Relaxed structures from a DFT study of an ordered monolayer of the alcohol C18H38O (R-OH → RO* + ½ H2, R = octadecyl) on bare W(110)

They can include metastable forms, forms that only their symmetry keeps from distorting, and reference structures, such as a clean host or a free molecule. Many lattices were held, and may come from another functional. Learned potentials proposed many of the starting structures, and made any amorphous part.

A slab (18 C, 37 H, 1 O and 12 W atoms), relaxed in rev-vdW-DF2 with the first 6 atoms held:
68
Lattice="0.9126 5.1624 0 -3.6504 2.5812 0 0 0 48" pbc="T T F"
W -1.825 1.291 1
W -2.738 3.872 1
W 0 3.872 1
W 0 0 3.235
W -0.913 2.581 3.235
W -1.825 5.162 3.235
W -1.814 1.284 5.49
W -2.725 3.863 5.486
W 0.013 3.866 5.484
W -0.868 2.55 7.688
W -1.781 5.128 7.689
W -2.727 7.733 7.664
O -2.386 1.714 9.134
C -2.329 1.763 10.581
H -2.628 5.168 10.72
H -1.354 1.322 10.863
H -2.329 2.83 10.875
H 0.132 4.085 11.01
C -2.558 6.156 11.22
C -2.346 5.968 12.723
H 0.119 1.584 12.842
H -1.367 5.477 12.893
H -2.28 6.952 13.226
H -0.772 3.054 13.257
C 0.207 2.549 13.381
C -3.187 4.854 14.863
H -2.208 4.347 14.974
H 0.175 5.638 14.96
H -1.599 1.941 15.438
H 0.562 3.234 15.407
C -0.623 1.423 15.523
C -0.339 1.106 16.991
H -3.016 3.164 17.072
H -0.639 4.478 17.08
H -0.217 2.052 17.556
H -1.486 5.945 17.577
C -0.513 5.42 17.651
C -0.224 5.088 19.115
H -1.445 3.301 19.2
H 0.746 4.559 19.188
H -1.007 0.866 19.687
H -2.285 4.771 19.7
C -1.315 4.241 19.773
C -1.028 3.905 21.237
H -2.253 2.121 21.317
H -0.057 3.375 21.308
H -3.088 3.591 21.826
H -0.896 4.844 21.81
C -2.118 3.058 21.893
H -0.858 2.184 23.422
C -1.827 2.717 23.355
H -2.139 6.094 23.442
H -1.691 3.654 23.93
H 0.676 4.984 23.947
C -2.005 7.033 24.015
H -0.743 6.163 25.543
C -1.711 6.698 25.477
H -2.938 4.916 25.576
H -2.484 2.475 26.047
H -0.119 3.809 26.075
C -2.8 5.857 26.144
C -2.506 5.525 27.608
H -0.102 1.154 27.721
H -1.539 4.992 27.672
H -2.37 6.465 28.175
C 0.047 2.104 28.262
H -0.918 2.637 28.257
H 0.29 1.86 29.308

A slab (18 C, 37 H, 1 O and 12 W atoms), relaxed in rev-vdW-DF2 with the first 6 atoms held:
68
Lattice="0.9126 5.1624 0 -3.6504 2.5812 0 0 0 48" pbc="T T F"
W -1.825 1.291 1
W -2.738 3.872 1
W 0 3.872 1
W 0 0 3.235
W -0.913 2.581 3.235
W -1.825 5.162 3.235
W -1.82 1.288 5.497
W -2.738 3.871 5.501
W 0.005 3.871 5.472
W -1.816 5.148 7.597
W 0.003 0.018 7.719
W -0.895 2.552 7.716
O -2.311 2.528 9.392
H -1.262 5.659 9.904
C -1.333 6.671 10.399
H 0.203 3.985 10.754
H -1.29 1.634 10.944
C -2.519 6.686 11.346
H -2.335 4.591 11.833
H -3.488 2.505 11.854
C -2.391 5.558 12.372
H -0.842 2.779 12.872
H -1.427 5.661 12.91
C 0.124 2.928 13.394
H -3.222 3.433 13.931
H 0.041 3.908 13.903
C 0.319 1.83 14.44
H -1.77 1.553 14.947
H -2.371 4.579 14.966
C -0.81 1.739 15.467
H -0.929 2.718 15.973
H 0.459 4.835 16.009
C -0.58 0.65 16.516
H -3.271 3.423 17.036
H -1.749 5.508 17.033
C -0.789 5.703 17.55
H -1.829 1.516 18.06
H -0.41 3.638 18.082
C -0.544 4.612 18.593
H -2.621 4.29 19.115
H 0.416 4.81 19.11
C -1.661 4.49 19.63
H -1.795 5.463 20.142
H -1.272 2.427 20.16
C -1.407 3.4 20.672
H -3.481 3.072 21.2
H -0.446 3.602 21.185
C -2.52 3.276 21.712
H -2.655 4.249 22.223
H -1.211 6.376 22.245
C -2.261 2.188 22.755
H -1.3 2.393 23.267
H 0.229 4.439 23.288
C -2.459 7.225 23.798
H -3.507 3.036 24.308
H -2.076 5.162 24.325
C -2.196 6.136 24.838
H -1.225 6.332 25.334
H -0.616 3.263 25.4
C 0.358 3.437 25.898
H -2.932 3.943 26.378
H 0.255 4.403 26.43
C -3.037 4.905 26.914
H -2.063 5.079 27.408
H -1.465 2.011 27.509
C -0.483 2.203 27.972
H -0.572 3.132 28.559
H -0.276 1.382 28.676

A slab (18 C, 37 H, 1 O and 12 W atoms), relaxed in rev-vdW-DF2 with the first 6 atoms held:
68
Lattice="0.9126 5.1624 0 -3.6504 2.5812 0 0 0 48" pbc="T T F"
W -1.825 1.291 1
W -2.738 3.872 1
W 0 3.872 1
W 0 0 3.235
W -0.913 2.581 3.235
W -1.825 5.162 3.235
W -1.823 1.291 5.511
W -2.739 3.868 5.473
W 0.006 3.876 5.479
W -0.919 2.593 7.609
W -1.853 5.142 7.6
W 0.894 5.15 7.959
O 0.79 5.211 9.847
H -1.068 4.912 10.703
H -1.507 2.145 10.975
C -0.039 5.223 10.991
C -0.954 1.446 11.63
H 0.093 1.806 11.67
H 0.355 4.469 11.702
C -1.546 1.43 13.039
H -1.676 6.218 13.009
H -2.105 3.522 13.119
H -0.987 0.706 13.663
C -1.515 2.8 13.716
H -0.475 3.181 13.707
H -3.066 2.397 15.176
C -2.027 2.783 15.155
H -2.588 4.871 15.24
H -1.429 2.063 15.748
C -1.982 4.154 15.827
H -0.944 4.543 15.792
H 0.146 1.172 17.312
C -2.467 4.143 17.274
H 0.617 3.649 17.356
H -1.859 3.428 17.861
C -2.421 5.517 17.941
H -1.385 5.91 17.899
H -0.284 2.53 19.433
C -2.9 5.506 19.391
H 0.18 5.011 19.474
H -2.733 2.112 20.015
H -2.285 4.794 19.976
C -2.855 6.88 20.058
C 0.317 4.286 21.509
H -1.164 1.211 21.596
H -0.718 3.891 21.551
H -3.164 3.471 22.136
H -2.718 6.154 22.091
C -0.549 0.496 22.178
C -0.113 5.641 23.629
H -1.596 2.566 23.728
H -1.148 5.247 23.671
H 0.502 4.925 24.209
C -0.979 1.849 24.305
H 0.056 2.243 24.263
C -1.453 1.822 25.757
H -1.578 6.598 25.797
H -2.003 3.913 25.875
H -0.842 1.095 26.328
C -1.395 3.184 26.446
H -0.355 3.569 26.411
H -2.916 2.786 27.927
C -1.873 3.153 27.898
H -2.389 5.268 28.049
H -1.277 2.412 28.463
C -1.787 4.515 28.585
H -0.747 4.882 28.608
H -2.15 4.472 29.624

A slab (36 C, 74 H, 2 O and 28 W atoms), relaxed in rev-vdW-DF2 with the first 14 atoms held:
140
Lattice="0 7.7436 0 -6.3882 2.5812 0 0 0 48" pbc="T T F"
W -1.825 1.291 1
W -5.476 3.872 1
W -2.738 3.872 1
W 0 3.872 1
W -3.65 6.453 1
W -0.913 6.453 1
W -4.563 9.034 1
W 0 0 3.235
W -3.65 2.581 3.235
W -0.913 2.581 3.235
W -4.563 5.162 3.235
W -1.825 5.162 3.235
W -5.476 7.744 3.235
W -2.738 7.744 3.235
W -1.821 1.287 5.476
W -5.471 3.876 5.503
W -2.737 3.869 5.507
W -6.381 6.447 5.49
W -0.894 6.447 5.491
W -3.654 6.456 5.49
W -4.569 9.025 5.489
W -1.825 5.131 7.649
W -2.717 7.769 7.64
W -0.828 2.514 7.68
W -3.573 2.559 7.664
W -4.606 5.226 7.699
W -5.435 7.741 7.74
W -0.041 7.737 7.708
O -3.343 4.231 9.102
O -5.767 9.151 9.365
H -1.369 3.237 10.347
H -0.753 5.454 10.45
C -0.209 6.415 10.542
C -3.266 4.208 10.558
H -0.957 7.23 10.553
H -2.686 2.146 10.801
H -4.287 4.004 10.929
H -2.973 5.224 10.878
C -2.268 3.151 11
H -4.026 7.868 11.166
H -5.204 2.236 11.844
C -5.755 9.022 11.801
H -5.331 6.897 11.86
C -4.784 7.855 11.974
H -6.373 4.774 12.086
C -1.819 3.273 12.455
H -1.36 4.266 12.622
H -1.296 1.187 12.706
H -0.068 6.457 12.659
C -0.814 2.177 12.822
H -2.35 6.74 12.916
H -2.69 3.222 13.137
C -4.118 7.914 13.349
H -3.575 8.874 13.448
H -3.7 5.8 13.568
C -3.166 6.766 13.666
H -4.837 3.743 13.85
H -4.907 7.944 14.127
C -0.243 2.308 14.234
H -6.123 5.868 14.337
H -6.171 2.792 14.505
C -5.657 3.768 14.596
H -0.79 5.71 14.73
H -1.073 2.323 14.969
C -2.576 6.886 15.071
H -2.049 7.856 15.163
H -2.151 4.784 15.368
C -1.626 5.755 15.456
H -3.289 2.712 15.6
H -3.404 6.93 15.807
C -5.06 3.891 15.997
H -4.529 4.858 16.091
C -4.107 2.748 16.347
H -4.639 9.526 16.252
H -5.648 7.332 16.522
H -5.878 3.926 16.743
C -1.059 5.902 16.867
H -0.546 6.879 16.958
H -0.608 3.805 17.156
C -0.095 4.781 17.251
H -1.731 1.685 17.362
H -1.893 5.935 17.596
C -3.507 2.862 17.748
H -2.974 3.827 17.845
H -3.087 8.495 18
C -2.556 1.718 18.101
H -4.119 6.347 18.31
H -4.326 2.898 18.494
C -5.915 7.501 18.662
H -5.4 8.476 18.76
H -5.472 5.4 18.932
C -4.955 6.374 19.038
H -0.183 0.667 19.15
H -0.361 4.949 19.392
C -1.972 1.833 19.509
H -1.446 2.802 19.611
H -1.543 7.469 19.766
C -1.02 0.695 19.876
H -2.601 5.332 20.097
H -2.801 1.866 20.245
C -4.391 6.496 20.452
H -3.868 7.466 20.56
H -3.964 4.389 20.704
C -3.44 5.358 20.821
H -5.046 2.24 20.965
H -5.228 6.525 21.178
C -0.46 0.813 21.293
H -6.329 4.366 21.404
H -0.025 6.452 21.553
C -5.897 10.005 21.676
H -1.085 4.311 21.882
H -1.302 0.842 22.013
C -2.881 5.462 22.239
H -2.455 3.352 22.443
H -2.357 6.43 22.361
C -1.934 4.317 22.594
H -3.55 8.97 22.792
H -3.72 5.482 22.964
C -5.361 2.372 23.104
H -4.844 3.343 23.23
H -4.922 8.009 23.348
C -4.411 8.981 23.489
H -5.969 5.842 23.663
H -6.212 10.134 23.814
C -1.395 4.377 24.023
H -0.959 2.265 24.128
H -0.872 5.34 24.185
C -0.449 3.221 24.349
H -2.063 7.935 24.627
H -2.243 4.372 24.736
C -3.897 9.079 24.926
H -3.394 2.311 25.065
H -3.431 6.964 25.21
C -2.939 7.947 25.298
H -4.76 9.082 25.619
C -6.353 5.8 25.797
H -5.654 4.969 25.989
H -5.834 6.741 26.046
H -2.569 8.048 26.33
H -0.812 3.112 26.496

A slab (36 C, 74 H, 2 O and 28 W atoms), relaxed in rev-vdW-DF2 with the first 14 atoms held:
140
Lattice="-9.1259 2.5812 0 -0.9126 -5.1624 0 0 0 48" pbc="T T F"
W -2.738 -3.872 1
W -9.126 -1.291 1
W -6.388 -1.291 1
W -3.65 -1.291 1
W -0.913 -1.291 1
W -7.301 1.291 1
W -4.563 1.291 1
W -7.301 -2.581 3.235
W -4.563 -2.581 3.235
W -1.825 -2.581 3.235
W -8.213 0 3.235
W -5.476 0 3.235
W -2.738 0 3.235
W 0 0 3.235
W -5.481 -3.863 5.483
W -2.744 -3.853 5.489
W -9.119 -1.312 5.488
W -6.38 -1.3 5.479
W -3.648 -1.285 5.497
W -0.913 -1.288 5.5
W -7.302 1.284 5.494
W -5.473 -0.005 7.627
W -0.965 -5.108 7.68
W -7.259 -2.55 7.722
W -4.602 -2.615 7.731
W -1.779 -2.633 7.668
W -8.198 0.021 7.675
W -2.754 -0.023 7.698
O -3.08 -1.734 9.117
O -7.844 1.72 9.094
H -4 0.158 10.503
H -7.059 0.506 10.54
C -7.75 1.369 10.506
C -2.937 -1.693 10.566
H -1.897 -1.363 10.753
H -8.756 1.032 10.808
H -3.06 -2.728 10.937
H -7.297 -2.186 10.887
H -9.467 -0.99 10.982
H -4.931 -1.162 11.244
C -3.92 -0.712 11.189
C -8.157 -2.675 11.391
C -9.186 -1.636 11.835
H -0.991 -4.729 12.149
H -5.369 -3.478 12.334
H -7.746 -3.162 12.295
H -2.427 0.175 12.466
C -3.46 -0.214 12.561
H -7.679 -0.354 12.711
H -0.695 -1.603 12.781
C -8.637 -0.825 13.009
C -4.352 0.901 13.11
H -3.406 -1.048 13.287
H -5.372 0.504 13.286
C -0.442 -2.336 13.569
H -8.374 -1.526 13.826
H -1.404 -2.798 13.869
H -5.739 -1.728 14.124
H -3.71 -3.242 14.207
C -4.732 -3.626 14.394
H -0.899 0.251 14.547
H -7.969 1.388 14.464
C -8.95 0.968 14.765
C -5.601 -2.484 14.922
H -6.616 -2.867 15.154
H -3.709 0.764 15.179
C -0.691 -0.496 15.337
H -1.678 -0.905 15.631
H -8.727 0.232 15.56
H -4.005 -1.425 15.924
H -6.038 0.083 15.918
H -9.099 -1.984 16.24
C -5.016 -1.811 16.164
H -2.021 -3.091 16.33
C -0.962 -4.967 16.538
C -5.871 -0.669 16.713
H -4.863 -2.568 16.957
H -6.875 -1.054 16.979
C -1.811 -3.839 17.119
H -8.97 2.028 17.327
H -2.799 -4.241 17.422
H -7.19 -3.261 17.71
H -4.246 0.397 17.664
C -5.249 0.01 17.935
H -9.296 -0.168 18.008
H -2.224 -1.279 18.113
C -1.157 -3.151 18.314
C -6.093 1.15 18.502
H -5.073 -0.745 18.725
H -7.091 0.762 18.787
C -2.001 -2.024 18.902
H -0.944 -3.9 19.1
H -2.984 -2.428 19.218
H -5.368 -2.942 19.426
H -7.399 -1.442 19.5
C -6.366 -3.332 19.712
H -0.359 -0.915 19.767
H -2.438 0.525 19.9
C -1.337 -1.328 20.087
C -7.206 -2.195 20.289
H -5.263 1.077 20.5
H -8.2 -2.586 20.582
C -2.188 -0.213 20.687
H -1.104 -2.074 20.87
H -3.158 -0.633 21.021
H -5.563 -1.123 21.201
H -7.592 0.376 21.298
H -1.474 -4.22 21.522
C -6.557 -1.516 21.494
H -3.595 -2.847 21.679
C -2.433 -4.66 21.859
C -7.396 -0.382 22.081
H -6.36 -2.271 22.279
H -8.39 -0.776 22.373
C -3.311 -3.57 22.468
H -1.253 -0.235 22.639
H -4.26 -4.021 22.818
H -5.754 0.684 22.998
H -7.77 2.187 23.12
H -1.718 -2.349 23.277
C -6.746 0.287 23.29
H -3.878 -1.051 23.443
C -2.656 -2.821 23.627
C -7.583 1.414 23.891
H -6.547 -0.474 24.068
C -3.569 -1.758 24.235
H -8.58 1.022 24.173
H -2.358 -3.541 24.412
H -4.499 -2.243 24.586
H -6.849 -2.717 24.83
H -8.882 -1.186 24.956
C -7.847 -3.1 25.113
H -1.993 -0.498 25.061
C -2.923 -0.992 25.387
C -8.686 -1.97 25.706
H -3.594 -0.214 25.785
H -6.755 1.288 25.882
H -9.663 -2.345 26.053
H -2.664 -1.669 26.217
H -8.186 -1.497 26.565

A slab (18 C, 37 H, 1 O and 16 W atoms), relaxed in rev-vdW-DF2 with the first 8 atoms held:
72
Lattice="5.4756 0 0 -1.8252 5.1624 0 0 0 48" pbc="T T F"
W 0.913 1.291 1
W 3.65 1.291 1
W 0 3.872 1
W 2.738 3.872 1
W 0 0 3.235
W 2.738 0 3.235
W -0.913 2.581 3.235
W 1.825 2.581 3.235
W 0.924 1.281 5.465
W 3.653 1.281 5.502
W 0.007 3.873 5.505
W 2.744 3.87 5.498
W -0.84 2.525 7.631
W 2.664 0.049 7.697
W 1.867 2.551 7.705
W -1.779 5.134 7.736
O 2.126 4.278 9.099
C 1.945 4.059 10.533
H 0.959 3.57 10.624
H 3.308 0.972 10.784
H 2.736 3.345 10.831
H 0.35 0.913 10.869
C 3.832 0.175 11.349
C 5.235 0.623 11.762
H -1.535 4.926 12.219
H 3.231 0 12.262
H -0.704 2.677 12.274
H 1.784 2.396 12.627
C -0.291 1.774 12.769
C 1.054 2.116 13.409
H 4.463 1.518 13.572
H 1.469 1.21 13.891
H 0.45 4.113 13.987
H 2.959 4.011 14.187
C 0.953 3.236 14.444
C 2.302 3.672 15.013
H 0.29 2.914 15.271
H 2.813 2.796 15.461
H 3.503 0.494 15.609
H 0.539 0.404 15.806
C 2.188 4.781 16.059
C 5.36 0.058 16.63
H 1.53 4.443 16.884
H -1.426 4.344 17.072
H 4.72 2.032 17.246
H 1.762 1.96 17.407
C -0.231 1.159 17.684
C 1.121 1.608 18.239
H 4.602 0.809 18.515
H 1.647 0.733 18.672
H 0.483 3.578 18.868
H 3.004 3.505 19.014
C 1.012 2.704 19.298
C 2.367 3.149 19.847
H 0.375 2.349 20.131
H 2.895 2.272 20.272
H 1.755 5.125 20.483
H -1.204 5.008 20.652
C 2.265 4.24 20.912
C 3.621 4.661 21.479
H 1.614 3.89 21.736
H 4.127 3.774 21.908
H 4.813 1.464 22.13
H 1.852 1.404 22.208
C -0.121 0.591 22.545
C 1.245 1.046 23.061
H 4.74 0.229 23.393
H 1.788 0.174 23.471
H 0.618 3.022 23.739
C 1.154 2.138 24.125
H 2.152 2.469 24.455
H 0.606 1.783 25.013

A slab (18 C, 37 H, 1 O and 16 W atoms), relaxed in rev-vdW-DF2 with the first 8 atoms held:
72
Lattice="-5.4756 0 0 -0.9126 -5.1624 0 0 0 48" pbc="T T F"
W -5.476 -3.872 1
W -2.738 -3.872 1
W -3.65 -1.291 1
W -0.913 -1.291 1
W -4.563 -2.581 3.235
W -1.825 -2.581 3.235
W -2.738 0 3.235
W 0 0 3.235
W -5.462 -3.888 5.488
W -2.729 -3.872 5.475
W -3.646 -1.294 5.499
W -0.907 -1.29 5.496
W -1.76 -2.647 7.646
W -3.6 -5.154 7.702
W -0.969 -5.141 7.686
W -4.511 -2.586 7.699
O -4.206 -0.871 9.092
C -3.956 -0.737 10.525
H -4.272 -4.974 10.636
H -1.006 -2.306 10.735
H -3.331 -1.602 10.801
H -1.335 -5.072 10.894
C -5.217 -0.649 11.36
C -0.482 -1.956 11.648
H -5.229 -2.75 11.906
H -2.854 -3.343 12.26
H -4.9 -0.207 12.326
H -2.135 -0.912 12.576
C -1.467 -1.764 12.805
C -2.31 -2.988 13.159
H -1.646 -3.821 13.456
H -0.899 -1.452 13.704
H -4.698 -4.287 13.811
H -3.975 -1.878 13.987
C -3.303 -2.706 14.287
C -4.138 -3.918 14.694
H -3.466 -4.747 14.991
H -2.748 -2.334 15.172
H -0.134 -0.043 15.354
H -5.791 -2.797 15.534
C -5.12 -3.628 15.829
C -5.96 -4.839 16.236
H -4.377 -0.507 16.533
H -4.558 -3.261 16.711
H -1.957 -0.96 16.895
H -2.134 -3.714 17.073
C -1.466 -4.545 17.37
C -1.395 -0.592 17.777
H -0.726 -1.422 18.076
H -0.904 -4.178 18.252
H -3.778 -1.876 18.446
H -3.959 -4.629 18.613
C -2.376 -0.295 18.912
C -3.214 -1.505 19.325
H -2.542 -2.333 19.622
H -2.726 -5.086 19.791
H -5.578 -2.805 20
H -4.871 -0.39 20.161
C -4.192 -1.211 20.463
C -5.018 -2.429 20.88
H -4.337 -3.25 21.176
H -3.631 -0.83 21.339
H -1.889 -3.754 21.53
H -1.212 -1.336 21.725
C -0.525 -2.153 22.018
C -1.34 -3.384 22.417
H -6.126 -4.198 22.706
H -5.446 -1.78 22.902
H -3.028 -2.31 23.288
C -2.325 -3.117 23.554
H -2.92 -4.013 23.795
H -1.798 -2.807 24.471

A slab (18 C, 37 H, 1 O and 16 W atoms), relaxed in rev-vdW-DF2 with the first 8 atoms held:
72
Lattice="-5.4756 0 0 -0.9126 -5.1624 0 0 0 48" pbc="T T F"
W -5.476 -3.872 1
W -2.738 -3.872 1
W -3.65 -1.291 1
W -0.913 -1.291 1
W -4.563 -2.581 3.235
W -1.825 -2.581 3.235
W -2.738 0 3.235
W 0 0 3.235
W -5.447 -3.891 5.506
W -2.726 -3.874 5.477
W -3.655 -1.287 5.483
W -0.942 -1.272 5.498
W -0.939 -5.161 7.627
W -4.567 -2.571 7.611
W -1.837 -2.582 7.619
W -3.658 -5.16 7.996
O -3.842 -5.052 9.867
H -5.206 -1.143 10.387
H -5.365 -3.92 10.66
C -4.72 -4.776 10.951
C -4.661 -0.822 11.3
H -4.002 -1.664 11.585
H -4.098 -4.466 11.814
H -1.612 -2.058 11.882
H -1.754 -4.847 12.092
C -0.189 -0.519 12.411
C -1.048 -1.73 12.778
H -5.863 -2.576 13.053
H -5.128 -0.165 13.315
H -3.428 -3.023 13.451
H -2.687 -0.617 13.66
C -2.016 -1.455 13.93
C -2.854 -2.669 14.33
H -2.184 -3.504 14.61
H -1.441 -1.106 14.811
H -5.242 -3.943 14.991
H -4.486 -1.544 15.202
C -3.822 -2.386 15.48
C -4.67 -3.594 15.875
H -4.006 -4.435 16.155
H -3.248 -2.038 16.362
H -1.592 -4.859 16.523
H -0.825 -2.465 16.743
C -5.642 -3.31 17.021
C -1.021 -4.516 17.409
H -4.925 -0.198 17.688
H -5.071 -2.967 17.907
H -2.523 -0.603 18.06
H -2.648 -3.381 18.279
C -1.992 -4.23 18.555
C -1.941 -0.27 18.942
H -1.285 -1.122 19.209
H -1.419 -3.892 19.442
H -4.36 -1.503 19.617
H -4.462 -4.291 19.835
C -3.809 -5.145 20.1
C -3.762 -1.18 20.494
H -3.111 -2.038 20.746
H -3.223 -4.815 20.98
H -0.718 -2.379 21.178
H -5.339 -0.019 21.413
C -4.701 -0.889 21.664
C -5.588 -2.071 22.054
H -4.955 -2.943 22.306
H -4.102 -0.579 22.544
H -2.558 -3.267 22.761
H -1.674 -0.894 22.973
C -1.045 -1.766 23.227
C -1.934 -2.948 23.613
H -1.33 -3.816 23.923
H -0.438 -1.459 24.099
H -2.61 -2.694 24.444
